Relaxed structures from a DFT study of the (01-12) twin boundary in corundum Al2O3

They can include metastable forms and reference structures, such as a clean host or a free molecule. Learned potentials proposed many of the starting structures, and made any amorphous part.

One form of the boundary (40 Al and 60 O atoms), relaxed in r2SCAN:
100
Lattice="4.7595 0 0 0 5.1299 0 0 0 34.7817" pbc="T T T"
O 2.112 1.282 0
O 2.648 3.847 0
Al 3.57 0.164 0.709
Al 1.19 2.729 0.709
O 4.299 1.959 1.067
O 0.461 4.524 1.067
O 2.842 0.248 2.413
O 1.918 2.813 2.413
Al 3.569 2.044 2.771
Al 1.191 4.609 2.771
O 0.269 0.925 3.485
O 4.491 3.49 3.485
Al 1.19 2.373 4.193
Al 3.569 4.938 4.193
O 2.84 1.6 4.542
O 1.919 4.165 4.542
O 0.46 2.466 5.906
O 4.3 5.031 5.906
Al 3.574 1.684 6.244
Al 1.185 4.249 6.244
O 2.131 0.543 6.942
O 2.628 3.107 6.942
Al 1.209 2.001 7.696
Al 3.55 4.566 7.696
O 4.26 1.357 8.042
O 0.5 3.922 8.042
O 1.88 1.357 9.349
O 2.88 3.922 9.349
Al 3.589 2.001 9.695
Al 1.171 4.566 9.695
O 4.511 0.543 10.449
O 0.249 3.107 10.449
Al 1.194 1.684 11.147
Al 3.565 4.249 11.147
O 2.84 2.466 11.485
O 1.92 5.031 11.485
O 0.461 1.6 12.849
O 4.299 4.165 12.849
Al 3.57 2.373 13.198
Al 1.189 4.938 13.198
O 2.649 0.925 13.906
O 2.111 3.49 13.906
Al 1.189 2.044 14.62
Al 3.571 4.609 14.62
O 0.462 0.248 14.978
O 4.298 2.813 14.978
O 1.919 1.959 16.324
O 2.84 4.524 16.324
Al 1.19 0.164 16.681
Al 3.57 2.729 16.681
O 4.491 1.282 17.391
O 0.268 3.847 17.391
Al 1.19 2.401 18.1
Al 3.57 4.966 18.1
O 1.919 0.606 18.458
O 2.84 3.171 18.458
O 0.462 2.317 19.804
O 4.298 4.882 19.804
Al 1.189 0.521 20.162
Al 3.571 3.086 20.162
O 2.649 1.639 20.876
O 2.111 4.204 20.876
Al 3.57 0.192 21.584
Al 1.189 2.757 21.584
O 0.461 0.965 21.933
O 4.299 3.53 21.933
O 2.84 0.099 23.297
O 1.92 2.663 23.297
Al 1.194 0.881 23.635
Al 3.565 3.446 23.635
O 4.511 2.022 24.332
O 0.249 4.587 24.332
Al 3.589 0.564 25.087
Al 1.171 3.129 25.087
O 1.88 1.207 25.433
O 2.88 3.772 25.433
O 4.26 1.207 26.739
O 0.5 3.772 26.739
Al 1.209 0.564 27.086
Al 3.55 3.129 27.086
O 2.131 2.022 27.84
O 2.628 4.587 27.84
Al 3.574 0.881 28.537
Al 1.185 3.446 28.537
O 0.46 0.099 28.876
O 4.3 2.663 28.876
O 2.84 0.965 30.24
O 1.919 3.53 30.24
Al 1.19 0.192 30.589
Al 3.569 2.757 30.589
O 0.269 1.639 31.297
O 4.491 4.204 31.297
Al 3.569 0.521 32.011
Al 1.191 3.086 32.011
O 2.842 2.317 32.369
O 1.918 4.882 32.369
O 4.299 0.606 33.715
O 0.461 3.171 33.715
Al 3.57 2.401 34.072
Al 1.19 4.966 34.072

The boundary's supercell (160 Al and 240 O atoms), relaxed in r2SCAN:
400
Lattice="9.519 5.1299 0 0 10.2597 0 0 0 34.7817" pbc="T T T"
O 2.112 1.282 0
O 2.648 3.847 0
O 2.112 6.412 0
O 6.871 6.412 0
O 2.648 8.977 0
O 7.407 8.977 0
O 6.871 11.542 0
O 7.407 14.107 0
Al 1.19 2.729 0.71
Al 3.569 5.293 0.71
Al 8.329 5.293 0.71
Al 1.19 7.858 0.71
Al 5.949 7.858 0.71
Al 3.569 10.423 0.71
Al 8.329 10.423 0.71
Al 5.949 12.988 0.71
O 0.46 4.524 1.067
O 5.22 4.524 1.067
O 4.299 7.089 1.067
O 9.058 7.089 1.067
O 0.46 9.654 1.067
O 5.22 9.654 1.067
O 4.299 12.219 1.067
O 9.058 12.219 1.067
O 1.918 2.813 2.414
O 2.842 5.378 2.414
O 7.601 5.378 2.414
O 1.918 7.943 2.413
O 6.677 7.943 2.414
O 2.841 10.508 2.413
O 7.601 10.508 2.414
O 6.677 13.073 2.413
Al 3.568 2.044 2.771
Al 1.191 4.609 2.771
Al 5.95 4.609 2.771
Al 3.569 7.174 2.771
Al 8.328 7.174 2.771
Al 1.191 9.739 2.771
Al 5.95 9.739 2.771
Al 8.328 12.304 2.771
O 0.269 0.926 3.485
O 4.49 3.49 3.485
O 0.269 6.055 3.485
O 5.028 6.055 3.485
O 4.49 8.62 3.485
O 9.25 8.62 3.485
O 5.028 11.185 3.485
O 9.25 13.75 3.485
Al 1.19 2.373 4.193
Al 3.569 4.938 4.193
Al 8.328 4.938 4.193
Al 1.19 7.503 4.193
Al 5.95 7.503 4.193
Al 3.569 10.068 4.193
Al 8.328 10.068 4.193
Al 5.95 12.633 4.193
O 2.84 1.6 4.542
O 1.919 4.165 4.542
O 6.678 4.164 4.542
O 2.84 6.729 4.542
O 7.6 6.729 4.542
O 1.919 9.294 4.542
O 6.678 9.294 4.543
O 7.6 11.859 4.543
O 0.459 2.466 5.907
O 4.299 5.031 5.907
O 9.059 5.031 5.907
O 0.459 7.596 5.907
O 5.219 7.596 5.907
O 4.299 10.161 5.907
O 9.059 10.161 5.907
O 5.219 12.726 5.907
Al 1.185 4.249 6.245
Al 5.944 4.249 6.245
Al 3.574 6.813 6.245
Al 8.333 6.813 6.245
Al 1.185 9.378 6.245
Al 5.944 9.378 6.245
Al 3.574 11.943 6.245
Al 8.333 11.943 6.245
O 2.628 3.107 6.942
O 2.131 5.672 6.942
O 6.89 5.672 6.942
O 2.628 8.237 6.942
O 7.387 8.237 6.942
O 2.131 10.802 6.942
O 6.89 10.802 6.942
O 7.387 13.367 6.942
Al 1.209 2.001 7.696
Al 3.55 4.566 7.696
Al 8.309 4.566 7.696
Al 1.209 7.131 7.696
Al 5.968 7.131 7.696
Al 3.55 9.696 7.696
Al 8.309 9.696 7.696
Al 5.968 12.261 7.696
O 0.499 3.922 8.043
O 5.259 3.922 8.043
O 4.259 6.487 8.043
O 9.018 6.487 8.043
O 0.499 9.052 8.043
O 5.259 9.052 8.043
O 4.259 11.617 8.043
O 9.019 11.617 8.043
O 1.879 1.358 9.349
O 2.879 3.922 9.349
O 1.879 6.488 9.349
O 6.639 6.487 9.349
O 2.879 9.052 9.349
O 7.639 9.052 9.349
O 6.639 11.617 9.349
O 7.639 14.183 9.349
Al 3.588 2.001 9.695
Al 1.17 4.566 9.695
Al 5.93 4.566 9.695
Al 3.588 7.131 9.695
Al 8.348 7.131 9.695
Al 1.17 9.696 9.695
Al 5.929 9.696 9.695
Al 8.348 12.261 9.695
O 0.248 3.107 10.45
O 5.008 3.108 10.45
O 4.51 5.672 10.45
O 9.27 5.672 10.45
O 0.248 8.237 10.45
O 5.008 8.237 10.45
O 4.51 10.802 10.45
O 9.27 10.802 10.45
Al 1.194 1.684 11.147
Al 3.565 4.248 11.147
Al 1.194 6.813 11.147
Al 5.953 6.813 11.147
Al 3.565 9.378 11.147
Al 8.324 9.379 11.147
Al 5.953 11.943 11.147
Al 8.324 14.508 11.147
O 2.839 2.466 11.485
O 1.919 5.031 11.485
O 6.679 5.031 11.485
O 2.839 7.596 11.485
O 7.598 7.596 11.485
O 1.919 10.161 11.485
O 6.679 10.161 11.485
O 7.598 12.726 11.485
O 0.46 1.6 12.849
O 4.298 4.164 12.849
O 0.46 6.729 12.849
O 5.22 6.73 12.849
O 4.298 9.294 12.849
O 9.058 9.294 12.849
O 5.22 11.859 12.849
O 9.058 14.424 12.849
Al 3.57 2.373 13.198
Al 1.189 4.938 13.198
Al 5.948 4.938 13.198
Al 3.57 7.503 13.198
Al 8.329 7.503 13.198
Al 1.189 10.068 13.198
Al 5.948 10.068 13.198
Al 8.329 12.633 13.198
O 2.11 3.49 13.906
O 2.648 6.055 13.906
O 7.408 6.055 13.906
O 2.11 8.62 13.906
O 6.87 8.62 13.906
O 2.648 11.185 13.906
O 7.408 11.185 13.906
O 6.87 13.75 13.906
Al 1.189 2.044 14.62
Al 3.57 4.609 14.62
Al 8.33 4.609 14.62
Al 1.189 7.174 14.62
Al 5.948 7.174 14.62
Al 3.57 9.739 14.62
Al 8.33 9.739 14.62
Al 5.948 12.304 14.62
O 0.462 0.248 14.978
O 4.297 2.813 14.978
O 0.462 5.378 14.978
O 5.221 5.378 14.978
O 4.297 7.943 14.978
O 9.057 7.943 14.978
O 5.221 10.508 14.978
O 9.057 13.073 14.978
O 1.919 1.959 16.324
O 2.84 4.524 16.324
O 7.6 4.524 16.324
O 1.919 7.089 16.324
O 6.679 7.089 16.324
O 2.84 9.654 16.324
O 7.6 9.654 16.324
O 6.679 12.219 16.324
Al 3.57 2.729 16.681
Al 1.19 5.293 16.681
Al 5.949 5.293 16.681
Al 3.57 7.858 16.681
Al 8.329 7.858 16.681
Al 1.19 10.423 16.681
Al 5.949 10.423 16.681
Al 8.329 12.988 16.681
O 0.268 3.847 17.391
O 5.028 3.847 17.391
O 4.491 6.412 17.391
O 9.251 6.412 17.391
O 0.268 8.977 17.391
O 5.028 8.977 17.391
O 4.491 11.542 17.391
O 9.251 11.542 17.391
Al 1.19 2.401 18.1
Al 3.57 4.966 18.1
Al 8.329 4.966 18.1
Al 1.19 7.531 18.1
Al 5.949 7.531 18.1
Al 3.57 10.096 18.1
Al 8.329 10.096 18.1
Al 5.949 12.661 18.1
O 2.84 3.171 18.458
O 1.919 5.736 18.458
O 6.679 5.736 18.458
O 2.84 8.301 18.458
O 7.6 8.301 18.458
O 1.919 10.866 18.458
O 6.679 10.866 18.458
O 7.6 13.431 18.458
O 0.462 2.317 19.804
O 4.298 4.882 19.804
O 9.057 4.882 19.804
O 0.462 7.447 19.804
O 5.222 7.447 19.804
O 4.298 10.012 19.804
O 9.057 10.012 19.804
O 5.222 12.577 19.804
Al 3.571 3.086 20.162
Al 1.189 5.651 20.162
Al 5.949 5.651 20.162
Al 3.571 8.216 20.162
Al 8.33 8.216 20.162
Al 1.189 10.781 20.162
Al 5.949 10.781 20.162
Al 8.33 13.346 20.162
O 2.649 1.639 20.875
O 2.111 4.204 20.876
O 6.871 4.204 20.876
O 2.649 6.769 20.876
O 7.409 6.769 20.876
O 2.111 9.334 20.876
O 6.871 9.334 20.876
O 7.409 11.899 20.876
Al 1.19 2.757 21.583
Al 3.571 5.322 21.584
Al 8.33 5.322 21.583
Al 1.19 7.887 21.584
Al 5.949 7.887 21.583
Al 3.571 10.452 21.583
Al 8.33 10.452 21.584
Al 5.949 13.017 21.583
O 0.461 0.965 21.933
O 4.299 3.53 21.933
O 0.461 6.095 21.933
O 5.221 6.095 21.933
O 4.299 8.66 21.933
O 9.059 8.66 21.933
O 5.221 11.225 21.933
O 9.059 13.79 21.933
O 1.92 2.663 23.297
O 2.84 5.228 23.297
O 7.6 5.229 23.297
O 1.921 7.793 23.297
O 6.68 7.793 23.297
O 2.84 10.358 23.297
O 7.6 10.358 23.297
O 6.68 12.923 23.297
Al 1.195 0.881 23.635
Al 3.566 3.446 23.635
Al 1.195 6.011 23.635
Al 5.954 6.011 23.635
Al 3.566 8.576 23.635
Al 8.325 8.576 23.635
Al 5.954 11.141 23.635
Al 8.325 13.706 23.635
O 0.249 4.587 24.332
O 5.009 4.587 24.332
O 4.511 7.152 24.332
O 9.271 7.152 24.332
O 0.249 9.717 24.332
O 5.009 9.717 24.332
O 4.511 12.282 24.332
O 9.271 12.282 24.332
Al 1.171 3.129 25.086
Al 3.59 5.693 25.086
Al 8.349 5.694 25.086
Al 1.171 8.259 25.086
Al 5.931 8.258 25.086
Al 3.589 10.823 25.086
Al 8.349 10.824 25.086
Al 5.931 13.388 25.086
O 1.88 1.207 25.433
O 2.88 3.772 25.433
O 1.88 6.337 25.433
O 6.64 6.337 25.433
O 2.88 8.902 25.433
O 7.64 8.902 25.433
O 6.64 11.467 25.433
O 7.64 14.032 25.433
O 0.5 3.772 26.739
O 5.26 3.773 26.739
O 4.26 6.337 26.739
O 9.02 6.337 26.739
O 0.501 8.902 26.739
O 5.26 8.902 26.739
O 4.26 11.467 26.739
O 9.02 11.467 26.739
Al 3.551 3.129 27.086
Al 1.21 5.694 27.086
Al 5.969 5.694 27.086
Al 3.551 8.259 27.086
Al 8.31 8.259 27.086
Al 1.21 10.823 27.086
Al 5.969 10.824 27.086
Al 8.31 13.389 27.086
O 2.132 2.022 27.84
O 2.629 4.587 27.84
O 7.388 4.588 27.84
O 2.132 7.152 27.84
O 6.891 7.152 27.84
O 2.629 9.717 27.84
O 7.388 9.717 27.84
O 6.891 12.282 27.84
Al 1.186 3.446 28.537
Al 5.945 3.446 28.537
Al 3.575 6.011 28.537
Al 8.334 6.011 28.537
Al 1.186 8.576 28.537
Al 5.945 8.576 28.537
Al 3.575 11.141 28.537
Al 8.334 11.141 28.537
O 4.3 2.664 28.875
O 0.46 5.229 28.875
O 5.22 5.229 28.875
O 4.3 7.793 28.875
O 9.06 7.793 28.875
O 0.46 10.358 28.875
O 5.22 10.358 28.875
O 9.06 12.923 28.875
O 1.919 3.53 30.239
O 2.841 6.095 30.239
O 7.6 6.095 30.239
O 1.919 8.66 30.239
O 6.679 8.66 30.239
O 2.841 11.225 30.239
O 7.6 11.225 30.239
O 6.679 13.79 30.239
Al 3.569 2.757 30.589
Al 1.191 5.322 30.588
Al 5.95 5.322 30.589
Al 3.569 7.887 30.589
Al 8.329 7.887 30.589
Al 1.191 10.452 30.589
Al 5.95 10.452 30.589
Al 8.329 13.017 30.588
O 0.269 1.639 31.297
O 4.491 4.204 31.296
O 0.269 6.769 31.296
O 5.029 6.769 31.297
O 4.491 9.334 31.296
O 9.25 9.334 31.296
O 5.029 11.899 31.297
O 9.25 14.464 31.296
Al 1.191 3.086 32.011
Al 3.569 5.651 32.011
Al 8.328 5.651 32.011
Al 1.191 8.216 32.011
Al 5.95 8.216 32.011
Al 3.569 10.781 32.011
Al 8.328 10.781 32.011
Al 5.951 13.345 32.011
O 2.842 2.317 32.368
O 1.918 4.882 32.368
O 6.678 4.882 32.368
O 2.842 7.447 32.368
O 7.601 7.447 32.368
O 1.918 10.011 32.368
O 6.677 10.011 32.368
O 7.601 12.576 32.368
O 0.461 3.171 33.715
O 5.22 3.171 33.715
O 4.299 5.736 33.715
O 9.059 5.736 33.715
O 0.461 8.301 33.715
O 5.22 8.301 33.715
O 4.299 10.866 33.715
O 9.059 10.866 33.715
Al 3.57 2.401 34.072
Al 1.19 4.966 34.072
Al 5.95 4.966 34.072
Al 3.57 7.531 34.072
Al 8.329 7.531 34.072
Al 1.19 10.096 34.072
Al 5.95 10.096 34.072
Al 8.329 12.661 34.072

The cleaved cell (40 Al and 60 O atoms), relaxed in r2SCAN:
100
Lattice="4.7595 0 0 0 5.1299 0 0 0 47.7817" pbc="T T F"
O 1.96 1.154 7.209
O 2.8 3.719 7.209
Al 3.435 2.051 7.614
Al 1.326 4.616 7.614
O 4.502 0.572 8.122
O 0.258 3.137 8.122
Al 1.173 1.695 8.89
Al 3.587 4.26 8.89
O 2.836 2.431 9.344
O 1.925 4.996 9.344
O 0.456 1.61 10.615
O 4.305 4.175 10.615
Al 3.573 2.38 11.01
Al 1.187 4.945 11.01
O 2.646 0.937 11.723
O 2.115 3.502 11.723
Al 1.196 2.055 12.416
Al 3.565 4.62 12.416
O 0.455 0.263 12.769
O 4.305 2.827 12.769
O 1.919 1.968 14.125
O 2.841 4.533 14.125
Al 1.19 0.175 14.479
Al 3.571 2.74 14.479
O 4.492 1.293 15.187
O 0.269 3.857 15.187
Al 1.191 2.411 15.9
Al 3.569 4.976 15.9
O 1.919 0.616 16.258
O 2.842 3.181 16.258
O 0.463 2.327 17.604
O 4.298 4.892 17.604
Al 1.189 0.532 17.962
Al 3.571 3.096 17.962
O 2.649 1.65 18.677
O 2.111 4.215 18.677
Al 3.571 0.203 19.385
Al 1.19 2.768 19.385
O 0.461 0.976 19.734
O 4.299 3.541 19.734
O 2.84 0.11 21.1
O 1.921 2.675 21.1
Al 1.195 0.892 21.438
Al 3.566 3.457 21.438
O 4.512 2.034 22.136
O 0.249 4.599 22.136
Al 3.589 0.574 22.891
Al 1.171 3.139 22.891
O 1.88 1.219 23.237
O 2.88 3.784 23.237
O 4.26 1.219 24.544
O 0.501 3.784 24.544
Al 1.21 0.574 24.891
Al 3.551 3.139 24.891
O 2.132 2.034 25.646
O 2.629 4.599 25.646
Al 3.574 0.892 26.344
Al 1.186 3.457 26.344
O 0.46 0.11 26.682
O 4.3 2.675 26.682
O 2.841 0.976 28.047
O 1.92 3.541 28.047
Al 1.191 0.203 28.396
Al 3.57 2.768 28.396
O 0.269 1.65 29.105
O 4.491 4.215 29.105
Al 3.569 0.532 29.82
Al 1.191 3.096 29.82
O 2.842 2.327 30.178
O 1.918 4.892 30.178
O 4.299 0.616 31.524
O 0.462 3.181 31.524
Al 3.571 2.411 31.882
Al 1.19 4.976 31.882
O 2.112 1.293 32.595
O 2.649 3.857 32.595
Al 3.57 0.175 33.303
Al 1.191 2.74 33.303
O 4.299 1.968 33.657
O 0.461 4.533 33.657
O 2.835 0.263 35.012
O 1.925 2.827 35.012
Al 3.576 2.055 35.366
Al 1.185 4.62 35.366
O 0.266 0.937 36.058
O 4.495 3.502 36.058
Al 1.193 2.38 36.772
Al 3.567 4.945 36.772
O 2.836 1.61 37.167
O 1.925 4.175 37.167
O 0.456 2.431 38.438
O 4.305 4.996 38.438
Al 3.553 1.695 38.891
Al 1.207 4.26 38.891
O 2.123 0.572 39.66
O 2.638 3.137 39.66
Al 1.055 2.051 40.168
Al 3.705 4.616 40.168
O 4.34 1.154 40.573
O 0.421 3.719 40.573
